Relaxed surfaces of CsLa2Ir2Si7 (Cmcm)

Miller indices refer to the conventional cell with roughly a = 4.3 Å, b = 54.5 Å, c = 4.3 Å. A slab's termination, or an adsorbate's site, needn't be the most stable one. Unless it was free, the lattice is the bulk crystal's, which may come from another functional.

A (010) slab (2 Cs, 4 Ir, 4 La and 14 Si atoms), relaxed in r2SCAN:
24
Lattice="4.2807 0 0 0 4.3187 0 0 0 40.577" pbc="T T F"
Cs 3.211 2.159 8.151
Si 1.07 0 9.922
Si 3.211 0 11.199
Si 1.07 2.159 11.189
Ir 3.211 2.159 12.285
La 1.07 0 13.735
Si 3.211 2.159 14.633
Si 3.211 0 16.101
Si 1.07 2.159 16.11
Ir 1.07 0 17.169
La 3.211 2.159 18.574
Si 1.07 0 19.601
Si 3.211 0 20.976
La 1.07 2.159 22.003
Ir 3.211 0 23.408
Si 1.07 0 24.476
Si 3.211 2.159 24.467
Si 1.07 2.159 25.944
La 3.211 0 26.842
Ir 1.07 2.159 28.292
Si 1.07 0 29.378
Si 3.211 2.159 29.388
Si 3.211 0 30.655
Cs 1.07 2.159 32.426

A (010) slab with Cs2 beyond the crystal's formula (6 Cs, 8 Ir, 8 La and 28 Si atoms), relaxed in r2SCAN:
50
Lattice="6.0808 0 0 0.0537 6.0806 0 0 0 46.7751" pbc="T T F"
Cs 2.289 0.758 6.291
Cs 5.327 0.76 11.193
Cs 2.314 3.8 11.193
Si 2.287 0.76 13.016
Si 5.354 3.8 13.026
Si 0.781 2.279 14.292
Si 3.82 2.279 14.282
Si 0.808 5.321 14.282
Si 3.847 5.321 14.292
Ir 5.328 0.76 15.384
Ir 2.314 3.8 15.384
La 2.287 0.76 16.828
La 5.354 3.8 16.825
Si 5.328 0.76 17.732
Si 2.314 3.8 17.732
Si 0.78 2.28 19.198
Si 3.821 2.28 19.208
Si 0.807 5.32 19.208
Si 3.848 5.32 19.198
Ir 2.287 0.76 20.27
Ir 5.354 3.8 20.27
La 5.327 0.76 21.668
La 2.314 3.8 21.668
Si 2.287 0.76 22.697
Si 5.354 3.8 22.697
Si 0.78 2.28 24.078
Si 3.848 5.32 24.078
La 3.821 2.28 25.107
La 0.807 5.321 25.107
Ir 0.78 2.28 26.505
Ir 3.847 5.321 26.505
Si 2.287 0.76 27.577
Si 5.328 0.76 27.567
Si 2.314 3.8 27.567
Si 5.354 3.8 27.577
Si 3.821 2.28 29.044
Si 0.807 5.321 29.044
La 3.847 5.321 29.947
La 0.78 2.28 29.95
Ir 3.821 2.28 31.391
Ir 0.807 5.321 31.391
Si 2.288 0.759 32.483
Si 5.326 0.759 32.493
Si 2.315 3.802 32.493
Si 5.353 3.801 32.483
Si 0.78 2.28 33.749
Si 3.847 5.321 33.76
Cs 3.821 2.28 35.582
Cs 0.807 5.321 35.582
Cs 3.846 5.322 40.484

A (010) slab with Cs2 beyond the crystal's formula (4 Cs, 4 Ir, 4 La and 14 Si atoms), relaxed in r2SCAN:
26
Lattice="4.2807 0 0 0 4.3187 0 0 0 46.7751" pbc="T T F"
Cs 1.07 2.159 6.171
Cs 3.211 0 11.188
Si 1.07 2.159 13.03
Si 1.07 0 14.285
Si 3.211 2.159 14.294
Ir 3.211 0 15.386
La 1.07 2.159 16.828
Si 3.211 0 17.732
Si 1.07 0 19.207
Si 3.211 2.159 19.198
Ir 1.07 2.159 20.268
La 3.211 0 21.672
Si 1.07 2.159 22.7
Si 3.211 2.159 24.075
La 1.07 0 25.103
Ir 3.211 2.159 26.508
Si 3.211 0 27.568
Si 1.07 2.159 27.577
Si 1.07 0 29.044
La 3.211 2.159 29.948
Ir 1.07 0 31.39
Si 3.211 0 32.49
Si 1.07 2.159 32.481
Si 3.211 2.159 33.745
Cs 1.07 0 35.587
Cs 3.211 2.159 40.605
